Relaxed structures from a DFT study of the ligand transfer O* + SF4 → O-SF3* + F*, which hands F to a top Mg atom (originally bonded to 5 O) on bare MgO(100)

They can include metastable forms and reference structures, such as a clean host or a free molecule. Learned potentials proposed many of the starting structures, and made any amorphous part.

A slab (F4Mg48O48S), relaxed in r2SCAN+rVV10 with the first 32 atoms held:
101
Lattice="11.8655 0 0 0 11.8655 0 0 0 20" pbc="T T F"
O 1.464 1.476 6
O 4.431 1.476 6
O 7.397 1.476 6
O 10.364 1.476 6
Mg 2.948 2.96 6.04
Mg 5.915 2.96 6.04
Mg 8.881 2.96 6.04
Mg 11.847 2.96 6.04
O 1.464 4.442 6
O 4.431 4.442 6
O 7.397 4.442 6
O 10.364 4.442 6
Mg 2.948 5.926 6.04
Mg 5.915 5.926 6.04
Mg 8.881 5.926 6.04
Mg 11.847 5.926 6.04
O 1.464 7.408 6
O 4.431 7.408 6
O 7.397 7.408 6
O 10.364 7.408 6
Mg 2.948 8.892 6.04
Mg 5.915 8.892 6.04
Mg 8.881 8.892 6.04
Mg 11.847 8.892 6.04
O 1.464 10.375 6
O 4.431 10.375 6
O 7.397 10.375 6
O 10.364 10.375 6
Mg 2.948 11.859 6.04
Mg 5.915 11.859 6.04
Mg 8.881 11.859 6.04
Mg 11.847 11.859 6.04
O 8.862 0.012 8.143
Mg 1.465 1.476 8.114
Mg 4.433 1.475 8.139
Mg 7.393 1.481 8.057
Mg 10.363 1.481 8.136
O 2.947 2.963 8.112
O 11.844 2.96 8.116
Mg 1.465 4.445 8.118
Mg 4.426 4.447 8.12
Mg 7.399 4.441 8.139
Mg 10.367 4.447 8.122
O 2.946 5.927 8.115
O 5.91 5.926 8.112
O 8.884 5.926 8.113
O 11.85 5.928 8.114
Mg 1.466 7.408 8.116
Mg 4.429 7.409 8.118
Mg 7.398 7.408 8.114
Mg 10.367 7.407 8.117
O 2.946 8.889 8.114
O 5.914 8.895 8.116
O 8.884 8.895 8.113
O 11.849 8.89 8.114
Mg 1.467 10.372 8.117
Mg 4.427 10.371 8.122
Mg 7.392 10.376 8.136
Mg 10.374 10.364 8.111
O 2.947 11.855 8.114
O 11.844 11.854 8.114
O 5.935 0.012 8.158
O 5.933 2.941 8.152
O 8.862 2.938 8.158
O 1.46 1.475 10.228
O 4.415 1.482 10.204
O 10.365 1.459 10.221
Mg 2.936 2.957 10.197
Mg 11.86 2.958 10.202
O 1.466 4.441 10.231
O 4.412 4.461 10.232
O 7.392 4.459 10.205
O 10.391 4.467 10.224
Mg 2.945 5.928 10.202
Mg 5.916 5.938 10.197
Mg 8.879 5.939 10.199
Mg 11.853 5.929 10.2
O 1.465 7.408 10.234
O 4.433 7.407 10.232
O 7.398 7.413 10.228
O 10.364 7.41 10.231
Mg 2.944 8.886 10.201
Mg 5.915 8.879 10.202
Mg 8.882 8.877 10.197
Mg 11.853 8.886 10.2
O 4.407 10.348 10.224
O 1.463 10.374 10.232
O 7.415 10.374 10.221
O 10.383 10.356 10.229
Mg 8.96 11.779 10.204
Mg 2.934 11.86 10.199
Mg 11.862 11.857 10.197
Mg 5.841 3.032 10.268
Mg 8.959 3.05 10.304
Mg 5.823 11.78 10.303
O 7.405 1.467 10.538
F 6.13 0.237 12.309
S 7.51 1.363 12.321
F 6.332 2.542 12.304
F 8.636 2.743 12.308
F 7.365 1.509 13.969

A slab (F4Mg48O48S), relaxed in r2SCAN+rVV10 with the first 32 atoms held:
101
Lattice="11.8655 0 0 0 11.8655 0 0 0 20" pbc="T T F"
O 1.464 1.476 6
O 4.431 1.476 6
O 7.397 1.476 6
O 10.364 1.476 6
Mg 2.948 2.96 6.04
Mg 5.915 2.96 6.04
Mg 8.881 2.96 6.04
Mg 11.847 2.96 6.04
O 1.464 4.442 6
O 4.431 4.442 6
O 7.397 4.442 6
O 10.364 4.442 6
Mg 2.948 5.926 6.04
Mg 5.915 5.926 6.04
Mg 8.881 5.926 6.04
Mg 11.847 5.926 6.04
O 1.464 7.408 6
O 4.431 7.408 6
O 7.397 7.408 6
O 10.364 7.408 6
Mg 2.948 8.892 6.04
Mg 5.915 8.892 6.04
Mg 8.881 8.892 6.04
Mg 11.847 8.892 6.04
O 1.464 10.375 6
O 4.431 10.375 6
O 7.397 10.375 6
O 10.364 10.375 6
Mg 2.948 11.859 6.04
Mg 5.915 11.859 6.04
Mg 8.881 11.859 6.04
Mg 11.847 11.859 6.04
Mg 4.467 4.417 7.997
O 2.956 0.01 8.139
Mg 1.465 1.469 8.128
Mg 7.402 1.494 8.121
Mg 10.344 1.482 8.136
O 5.894 2.982 8.096
O 8.886 2.958 8.129
O 11.863 2.96 8.13
Mg 1.462 4.434 8.142
Mg 10.335 4.422 8.133
O 8.874 5.928 8.123
O 11.851 5.927 8.123
Mg 1.434 7.433 8.099
Mg 4.435 7.411 8.128
Mg 7.404 7.408 8.116
Mg 10.352 7.406 8.118
O 2.941 8.888 8.118
O 5.907 8.883 8.118
O 8.883 8.887 8.109
O 11.844 8.895 8.113
Mg 1.461 10.387 8.121
Mg 4.432 10.386 8.105
Mg 7.406 10.38 8.111
Mg 10.363 10.378 8.106
O 5.899 11.844 8.105
O 8.901 11.836 8.096
O 11.855 11.857 8.118
Mg 4.478 1.515 8.189
O 2.983 2.994 8.205
Mg 7.378 4.403 8.171
O 2.97 5.9 8.154
O 5.864 5.917 8.166
O 7.436 1.32 10.107
O 1.449 1.447 10.246
O 10.393 1.459 10.248
Mg 11.827 2.953 10.206
O 1.486 4.471 10.244
O 7.31 4.512 10.187
Mg 8.874 5.909 10.205
Mg 11.8 5.928 10.202
Mg 2.8 6.065 10.16
O 4.396 7.391 10.238
O 10.355 7.406 10.233
O 1.421 7.45 10.231
O 7.416 7.453 10.232
Mg 2.94 8.928 10.193
Mg 5.922 8.921 10.192
Mg 8.883 8.894 10.195
Mg 11.826 8.905 10.197
O 7.399 10.344 10.221
O 1.468 10.377 10.24
O 4.43 10.374 10.232
O 10.368 10.364 10.23
Mg 2.96 11.845 10.218
Mg 5.937 11.829 10.17
Mg 8.895 11.832 10.186
Mg 11.841 11.852 10.206
O 4.483 1.525 10.325
Mg 2.852 2.837 10.34
O 10.368 4.443 10.255
Mg 6.024 6.059 10.296
Mg 8.931 2.92 10.462
Mg 6.339 2.779 10.738
O 4.295 4.567 10.918
F 7.856 2.843 12.103
F 3.102 3.255 12.432
S 4.285 4.578 12.429
F 5.595 5.736 12.441
F 5.364 3.477 12.808

A slab (F4Mg48O48S), relaxed in r2SCAN+rVV10 with the first 32 atoms held:
101
Lattice="11.8655 0 0 0 11.8655 0 0 0 20" pbc="T T F"
O 1.464 1.476 6
O 4.431 1.476 6
O 7.397 1.476 6
O 10.364 1.476 6
Mg 2.948 2.96 6.04
Mg 5.915 2.96 6.04
Mg 8.881 2.96 6.04
Mg 11.847 2.96 6.04
O 1.464 4.442 6
O 4.431 4.442 6
O 7.397 4.442 6
O 10.364 4.442 6
Mg 2.948 5.926 6.04
Mg 5.915 5.926 6.04
Mg 8.881 5.926 6.04
Mg 11.847 5.926 6.04
O 1.464 7.408 6
O 4.431 7.408 6
O 7.397 7.408 6
O 10.364 7.408 6
Mg 2.948 8.892 6.04
Mg 5.915 8.892 6.04
Mg 8.881 8.892 6.04
Mg 11.847 8.892 6.04
O 1.464 10.375 6
O 4.431 10.375 6
O 7.397 10.375 6
O 10.364 10.375 6
Mg 2.948 11.859 6.04
Mg 5.915 11.859 6.04
Mg 8.881 11.859 6.04
Mg 11.847 11.859 6.04
Mg 7.372 1.511 7.998
O 2.965 0.001 8.139
Mg 1.475 1.477 8.105
Mg 10.367 1.48 8.128
O 2.934 2.944 8.104
O 5.937 2.938 8.097
O 11.839 2.952 8.118
Mg 4.448 4.448 8.12
Mg 10.363 4.449 8.116
Mg 1.469 4.451 8.111
O 2.926 5.946 8.096
O 5.913 5.931 8.128
O 8.883 5.919 8.123
O 11.842 5.928 8.109
Mg 1.467 7.408 8.107
Mg 4.437 7.389 8.136
Mg 7.377 7.38 8.134
Mg 10.361 7.397 8.118
O 2.947 8.9 8.118
O 5.915 8.907 8.13
O 8.882 8.896 8.123
O 11.851 8.889 8.113
Mg 10.388 10.344 8.099
Mg 1.477 10.371 8.121
Mg 4.424 10.375 8.128
Mg 7.389 10.372 8.142
O 11.843 11.851 8.118
O 5.95 0.028 8.205
O 8.855 0.015 8.154
Mg 4.47 1.523 8.188
O 8.872 2.909 8.165
Mg 7.359 4.424 8.171
O 4.274 4.481 10.106
Mg 2.935 0.005 10.218
O 10.346 1.44 10.238
O 1.464 1.475 10.232
Mg 0.01 2.967 10.193
Mg 2.918 2.982 10.17
O 1.434 4.444 10.221
O 7.467 4.355 10.186
O 10.408 4.461 10.232
Mg 2.922 5.94 10.186
Mg 8.864 5.919 10.205
Mg 11.849 5.928 10.195
O 1.454 7.413 10.23
O 4.414 7.438 10.248
O 10.361 7.4 10.233
Mg 8.883 8.845 10.202
Mg 2.942 8.886 10.206
Mg 5.908 8.872 10.206
Mg 11.86 8.871 10.197
O 10.406 10.331 10.231
O 1.467 10.378 10.24
O 4.402 10.36 10.246
O 7.427 10.396 10.244
Mg 9.02 11.71 10.16
Mg 0.018 11.85 10.193
O 4.481 1.529 10.324
Mg 9.014 3.069 10.297
O 7.398 7.413 10.256
Mg 5.793 11.762 10.339
Mg 5.875 5.974 10.464
Mg 5.733 3.38 10.73
O 7.52 1.341 10.916
F 5.798 4.896 12.102
F 6.213 0.145 12.432
S 7.535 1.329 12.428
F 8.693 2.64 12.439
F 6.434 2.406 12.81

A slab (F4Mg48O48S), relaxed in r2SCAN+rVV10 with the first 32 atoms held:
101
Lattice="11.8655 0 0 0 11.8655 0 0 0 20" pbc="T T F"
O 1.464 1.476 6
O 4.431 1.476 6
O 7.397 1.476 6
O 10.364 1.476 6
Mg 2.948 2.96 6.04
Mg 5.915 2.96 6.04
Mg 8.881 2.96 6.04
Mg 11.847 2.96 6.04
O 1.464 4.442 6
O 4.431 4.442 6
O 7.397 4.442 6
O 10.364 4.442 6
Mg 2.948 5.926 6.04
Mg 5.915 5.926 6.04
Mg 8.881 5.926 6.04
Mg 11.847 5.926 6.04
O 1.464 7.408 6
O 4.431 7.408 6
O 7.397 7.408 6
O 10.364 7.408 6
Mg 2.948 8.892 6.04
Mg 5.915 8.892 6.04
Mg 8.881 8.892 6.04
Mg 11.847 8.892 6.04
O 1.464 10.375 6
O 4.431 10.375 6
O 7.397 10.375 6
O 10.364 10.375 6
Mg 2.948 11.859 6.04
Mg 5.915 11.859 6.04
Mg 8.881 11.859 6.04
Mg 11.847 11.859 6.04
Mg 1.5 4.417 7.997
O 11.856 0.01 8.139
Mg 4.437 1.493 8.12
Mg 7.378 1.482 8.136
Mg 10.364 1.469 8.128
O 2.927 2.982 8.098
O 5.92 2.958 8.128
O 8.896 2.96 8.13
Mg 7.368 4.422 8.133
Mg 10.361 4.434 8.142
O 5.908 5.928 8.123
O 8.885 5.927 8.123
Mg 1.468 7.411 8.128
Mg 4.437 7.408 8.116
Mg 7.385 7.406 8.118
Mg 10.333 7.432 8.099
O 2.94 8.883 8.118
O 5.916 8.887 8.109
O 8.878 8.895 8.113
O 11.84 8.888 8.118
Mg 1.466 10.386 8.105
Mg 4.44 10.38 8.111
Mg 7.397 10.378 8.106
Mg 10.36 10.387 8.121
O 2.933 11.844 8.105
O 5.935 11.836 8.096
O 8.888 11.857 8.118
Mg 1.511 1.515 8.189
O 0.016 2.995 8.205
Mg 4.413 4.404 8.17
O 0.004 5.9 8.154
O 2.898 5.917 8.165
O 4.47 1.32 10.106
O 10.348 1.447 10.246
O 7.426 1.459 10.248
Mg 8.86 2.953 10.206
O 4.344 4.512 10.186
O 10.385 4.472 10.245
Mg 5.908 5.909 10.204
Mg 8.834 5.928 10.201
Mg 11.699 6.065 10.161
O 1.429 7.39 10.238
O 7.389 7.406 10.233
O 4.45 7.453 10.232
O 10.32 7.45 10.231
Mg 2.955 8.92 10.192
Mg 5.916 8.893 10.195
Mg 8.86 8.905 10.197
Mg 11.839 8.928 10.193
O 4.433 10.344 10.221
O 1.464 10.374 10.232
O 7.402 10.364 10.23
O 10.367 10.377 10.24
Mg 2.971 11.828 10.17
Mg 5.928 11.832 10.186
Mg 11.859 11.845 10.218
Mg 8.875 11.852 10.206
O 1.518 1.526 10.324
Mg 11.75 2.838 10.34
O 7.402 4.443 10.256
Mg 3.058 6.059 10.296
Mg 5.962 2.92 10.464
Mg 3.368 2.779 10.73
O 1.331 4.565 10.916
F 4.882 2.844 12.102
F 0.134 3.255 12.43
S 1.318 4.579 12.428
F 2.628 5.736 12.44
F 2.394 3.479 12.815

A slab (F4Mg48O48S), relaxed in r2SCAN+rVV10 with the first 32 atoms held:
101
Lattice="11.8655 0 0 0 11.8655 0 0 0 20" pbc="T T F"
O 1.464 1.476 6
O 4.431 1.476 6
O 7.397 1.476 6
O 10.364 1.476 6
Mg 2.948 2.96 6.04
Mg 5.915 2.96 6.04
Mg 8.881 2.96 6.04
Mg 11.847 2.96 6.04
O 1.464 4.442 6
O 4.431 4.442 6
O 7.397 4.442 6
O 10.364 4.442 6
Mg 2.948 5.926 6.04
Mg 5.915 5.926 6.04
Mg 8.881 5.926 6.04
Mg 11.847 5.926 6.04
O 1.464 7.408 6
O 4.431 7.408 6
O 7.397 7.408 6
O 10.364 7.408 6
Mg 2.948 8.892 6.04
Mg 5.915 8.892 6.04
Mg 8.881 8.892 6.04
Mg 11.847 8.892 6.04
O 1.464 10.375 6
O 4.431 10.375 6
O 7.397 10.375 6
O 10.364 10.375 6
Mg 2.948 11.859 6.04
Mg 5.915 11.859 6.04
Mg 8.881 11.859 6.04
Mg 11.847 11.859 6.04
Mg 7.374 1.499 8.001
O 8.856 0.018 8.146
Mg 1.473 1.48 8.115
Mg 10.359 1.486 8.138
O 5.94 2.933 8.139
O 2.939 2.954 8.115
O 11.833 2.955 8.122
Mg 1.47 4.446 8.119
Mg 4.435 4.439 8.12
Mg 10.362 4.446 8.129
O 2.933 5.941 8.097
O 5.919 5.934 8.115
O 8.884 5.922 8.121
O 11.844 5.925 8.114
Mg 1.469 7.405 8.109
Mg 4.428 7.403 8.12
Mg 7.393 7.4 8.115
Mg 10.368 7.397 8.117
O 2.949 8.895 8.114
O 5.918 8.905 8.122
O 8.887 8.898 8.116
O 11.854 8.885 8.109
Mg 10.393 10.346 8.094
Mg 1.476 10.371 8.117
Mg 4.427 10.377 8.129
Mg 7.388 10.38 8.138
O 2.952 11.855 8.121
O 11.841 11.852 8.116
O 5.951 0.022 8.187
Mg 4.451 1.498 8.174
O 8.851 2.923 8.187
Mg 7.376 4.423 8.174
O 4.358 4.516 10.132
Mg 2.93 0.002 10.206
O 10.323 1.433 10.226
O 1.448 1.476 10.232
O 4.422 1.46 10.234
Mg 0.003 2.963 10.202
Mg 2.941 2.979 10.223
O 1.451 4.443 10.228
O 7.414 4.452 10.233
O 10.398 4.464 10.241
Mg 2.938 5.935 10.19
Mg 5.895 5.932 10.225
Mg 8.871 5.944 10.206
Mg 11.856 5.926 10.203
O 1.463 7.41 10.23
O 4.431 7.422 10.228
O 7.398 7.425 10.232
O 10.365 7.404 10.232
Mg 0.002 8.872 10.196
Mg 2.947 8.883 10.203
Mg 5.911 8.87 10.202
Mg 8.889 8.857 10.194
O 4.409 10.341 10.241
O 10.412 10.326 10.22
O 1.469 10.374 10.232
O 7.44 10.416 10.226
Mg 9.033 11.705 10.153
Mg 0.017 11.85 10.194
Mg 8.973 3.09 10.366
Mg 5.784 11.765 10.366
Mg 5.726 3.148 10.598
O 7.347 1.526 10.971
F 6.371 0.004 12.413
S 7.744 1.129 12.396
F 8.867 2.502 12.416
F 5.51 3.372 12.394
F 7.02 1.85 13.547
